Relaxed structures: Cmcm Fe3Al2Si4(001) on Cmcm DyCl3(001)

1 cell of Fe3Al2Si4(001) on 1 of DyCl3(001), with [100] along [100]; the film is strained by +4.3% and −2.5% in the plane and −0.7% along its normal. The learned potential PET-MAD placed the film on the substrate, for up to three pairs of terminations. DFT then relaxed up to 6 Å on each side of the interface, with the rest of the substrate held and the rest of the film rigid, and the same atoms of each slab alone.

The interface (6 Al, 15 Cl, 5 Dy, 9 Fe and 12 Si atoms), relaxed in r2SCAN+rVV10:
47
Lattice="3.7769 0 0 1.8885 5.8993 0 0 0 50.4" pbc="T T F"
Cl 1.886 3.868 7.433
Cl 1.887 1.003 8.972
Dy 3.773 2.907 9.107
Cl 1.887 4.179 10.649
Cl 3.778 1.736 11.765
Dy 1.889 3.03 13.332
Cl 3.777 4.886 13.332
Cl 3.777 1.742 14.885
Cl 1.889 4.157 16.012
Cl 1.888 1.013 17.564
Dy 3.777 2.869 17.564
Cl 1.889 4.157 19.116
Cl 3.777 1.742 20.243
Dy 1.889 3.03 21.796
Cl 3.777 4.886 21.796
Cl 3.776 1.753 23.389
Cl 1.888 4.21 24.42
Dy 3.775 3.004 26.017
Cl 1.888 1.107 26.262
Cl 1.871 4.25 27.488
Al 1.782 1.149 29.467
Fe 1.783 3.55 29.648
Si 3.672 2.375 30.628
Si 3.671 4.744 30.552
Fe 3.67 0.115 30.821
Fe 1.776 3.637 32.01
Al 1.779 1.168 32.169
Si 5.556 5.65 33.112
Si 3.666 3.988 33.319
Al 1.777 2.57 34.315
Fe 1.779 0.091 34.506
Si 3.666 1.343 35.722
Fe 3.666 3.618 35.721
Si 1.779 4.896 35.722
Fe 1.777 0.1 36.948
Al 1.778 2.567 37.108
Si 3.666 3.983 38.093
Si 5.555 5.669 38.267
Al 1.777 1.172 39.269
Fe 1.776 3.645 39.424
Fe 3.664 0.164 40.616
Si 3.666 2.44 40.552
Si 3.666 4.828 40.673
Fe 1.774 3.709 41.842
Al 1.775 1.283 42.178
Si 3.661 3.532 42.94
Si 5.556 5.676 42.972

The slab of Cmcm DyCl3(001) alone (15 Cl and 5 Dy atoms), relaxed in r2SCAN+rVV10:
20
Lattice="3.7769 0 0 1.8885 5.8993 0 0 0 33.6" pbc="T T F"
Cl 1.886 3.868 6.668
Cl 1.887 1.003 8.207
Dy 3.773 2.907 8.342
Cl 1.887 4.179 9.885
Cl 3.778 1.736 11
Dy 1.889 3.03 12.568
Cl 3.777 4.886 12.568
Cl 3.777 1.742 14.12
Cl 1.889 4.157 15.247
Cl 1.888 1.013 16.8
Dy 3.777 2.869 16.8
Cl 1.889 4.157 18.352
Cl 3.777 1.742 19.479
Dy 1.889 3.03 21.031
Cl 3.777 4.886 21.031
Cl 3.778 1.737 22.595
Cl 1.89 4.173 23.692
Dy 3.78 2.898 25.231
Cl 1.891 0.988 25.365
Cl 1.891 3.853 26.897

The strained slab of Cmcm Fe3Al2Si4(001) alone (6 Al, 9 Fe and 12 Si atoms), relaxed in r2SCAN+rVV10:
27
Lattice="3.7769 0 0 1.8885 5.8993 0 0 0 26.88" pbc="T T F"
Al 1.773 1.169 6.613
Fe 1.772 3.55 7.004
Si 3.66 4.788 7.697
Si 3.661 2.356 7.82
Fe 3.66 0.101 8.004
Fe 1.773 3.599 9.225
Al 1.772 1.137 9.352
Si 5.55 5.62 10.314
Si 3.662 3.949 10.548
Al 1.773 2.531 11.524
Fe 1.773 0.06 11.705
Si 3.661 1.306 12.925
Fe 3.661 3.581 12.925
Si 1.774 4.859 12.926
Fe 1.772 0.063 14.152
Al 1.773 2.53 14.312
Si 3.661 3.946 15.296
Si 5.55 5.632 15.471
Al 1.772 1.135 16.473
Fe 1.77 3.608 16.628
Fe 3.659 0.127 17.819
Si 3.66 2.403 17.756
Si 3.661 4.791 17.876
Fe 1.769 3.672 19.045
Al 1.77 1.246 19.382
Si 3.656 3.495 20.144
Si 5.55 5.639 20.175

The interface (6 Al, 15 Cl, 5 Dy, 9 Fe and 12 Si atoms), relaxed in r2SCAN+rVV10:
47
Lattice="3.7769 0 0 1.8885 5.8993 0 0 0 50.4" pbc="T T F"
Cl 1.886 3.868 7.359
Cl 1.887 1.003 8.898
Dy 3.773 2.907 9.033
Cl 1.887 4.179 10.576
Cl 3.778 1.736 11.691
Dy 1.889 3.03 13.259
Cl 3.777 4.886 13.259
Cl 3.777 1.742 14.811
Cl 1.889 4.157 15.938
Cl 1.888 1.013 17.491
Dy 3.777 2.869 17.491
Cl 1.889 4.157 19.043
Cl 3.777 1.742 20.17
Dy 1.889 3.03 21.722
Cl 3.777 4.886 21.722
Cl 3.777 1.74 23.3
Cl 1.888 4.178 24.348
Dy 3.776 2.94 25.952
Cl 1.888 1.131 26.112
Cl 1.888 4.459 27.32
Si 3.778 2.173 29.367
Si 1.89 3.996 29.602
Al 1.889 0.607 30.402
Fe 3.779 4.083 30.701
Fe 3.778 1.677 31.872
Si 1.89 2.913 31.944
Si 1.89 5.301 31.919
Fe 3.778 4.056 33.127
Al 1.89 0.617 33.278
Si 3.778 2.035 34.262
Si 1.89 3.708 34.497
Al 3.778 5.123 35.457
Fe 1.89 1.689 35.617
Si 3.778 0.447 36.844
Si 3.78 2.794 36.844
Fe 1.89 4.072 36.844
Fe 1.889 1.69 38.071
Al 3.779 5.122 38.23
Si 1.889 3.718 39.222
Si 3.78 2.025 39.411
Al 1.891 0.614 40.373
Fe 3.774 4.043 40.526
Fe 3.78 1.621 41.702
Si 1.895 5.237 41.8
Si 1.894 2.848 42.081
Fe 3.783 4.057 42.799
Al 1.891 0.534 43.078

The strained slab of Cmcm Fe3Al2Si4(001) alone (6 Al, 9 Fe and 12 Si atoms), relaxed in r2SCAN+rVV10:
27
Lattice="3.7769 0 0 1.8885 5.8993 0 0 0 26.88" pbc="T T F"
Si 3.78 1.93 6.65
Si 1.891 4.199 6.655
Al 1.891 0.46 7.437
Fe 3.779 3.936 7.741
Si 1.891 2.853 8.902
Fe 3.78 1.628 9.031
Si 1.891 5.241 9.135
Fe 3.78 4.019 10.2
Al 1.891 0.613 10.378
Si 3.78 2.008 11.37
Si 1.892 3.68 11.582
Al 3.78 5.108 12.558
Fe 1.891 1.674 12.719
Si 3.78 0.431 13.946
Si 3.781 2.779 13.946
Fe 1.892 4.056 13.945
Fe 1.891 1.675 15.172
Al 3.78 5.107 15.332
Si 1.891 3.703 16.324
Si 3.782 2.01 16.513
Al 1.893 0.599 17.474
Fe 3.775 4.028 17.628
Fe 3.781 1.606 18.804
Si 1.896 5.222 18.902
Si 1.896 2.833 19.183
Fe 3.784 4.042 19.9
Al 1.893 0.519 20.179

The interface (6 Al, 15 Cl, 5 Dy, 9 Fe and 12 Si atoms), relaxed in r2SCAN+rVV10:
47
Lattice="3.7769 0 0 1.8885 5.8993 0 0 0 50.4" pbc="T T F"
Cl 1.886 3.868 7.402
Cl 1.887 1.003 8.941
Dy 3.773 2.907 9.076
Cl 1.887 4.179 10.618
Cl 3.778 1.736 11.734
Dy 1.889 3.03 13.301
Cl 3.777 4.886 13.301
Cl 3.777 1.742 14.854
Cl 1.889 4.157 15.981
Cl 1.888 1.013 17.533
Dy 3.777 2.869 17.533
Cl 1.889 4.157 19.085
Cl 3.777 1.742 20.212
Dy 1.889 3.03 21.765
Cl 3.777 4.886 21.765
Cl 3.777 1.734 23.294
Cl 1.889 4.116 24.492
Cl 1.89 0.949 25.881
Dy 3.778 2.782 25.998
Cl 1.89 4.333 27.559
Si 3.779 1.341 28.694
Al 1.89 2.802 29.585
Fe 1.89 5.232 29.768
Si 1.89 0.399 30.637
Fe 3.779 1.69 30.996
Si 3.779 3.987 31.009
Fe 1.889 5.183 32.164
Al 1.89 2.685 32.356
Si 3.778 1.28 33.309
Si 3.778 5.518 33.51
Al 1.889 4.098 34.51
Fe 1.889 1.632 34.67
Si 3.779 0.528 35.897
Si 3.778 2.875 35.897
Fe 3.778 5.149 35.897
Fe 1.889 1.632 37.124
Al 1.89 4.099 37.283
Si 3.778 5.511 38.268
Si 3.779 1.316 38.46
Al 1.889 2.715 39.482
Fe 1.888 5.183 39.563
Fe 3.774 1.668 40.793
Si 3.779 3.932 40.918
Si 1.889 0.4 40.985
Fe 1.892 5.114 41.876
Al 1.897 2.735 42.385
Si 3.804 1.091 43.048

The strained slab of Cmcm Fe3Al2Si4(001) alone (6 Al, 9 Fe and 12 Si atoms), relaxed in r2SCAN+rVV10:
27
Lattice="3.7769 0 0 1.8885 5.8993 0 0 0 28" pbc="T T F"
Si 3.775 0.981 6.775
Al 1.885 2.648 7.405
Fe 1.884 5.024 8.014
Si 3.772 3.817 8.845
Si 1.884 0.291 8.912
Fe 3.772 1.574 9.073
Fe 1.884 5.138 10.316
Al 1.884 2.679 10.371
Si 3.773 1.261 11.399
Si 3.773 5.484 11.625
Al 1.884 4.056 12.613
Fe 1.885 1.59 12.773
Si 3.774 0.486 14
Si 3.773 2.833 14
Fe 3.773 5.107 14
Fe 1.884 1.59 15.227
Al 1.885 4.057 15.386
Si 3.773 5.469 16.371
Si 3.774 1.274 16.563
Al 1.884 2.672 17.585
Fe 1.883 5.141 17.666
Fe 3.769 1.626 18.896
Si 3.774 3.889 19.021
Si 1.884 0.357 19.088
Fe 1.887 5.072 19.979
Al 1.892 2.692 20.488
Si 3.799 1.048 21.151
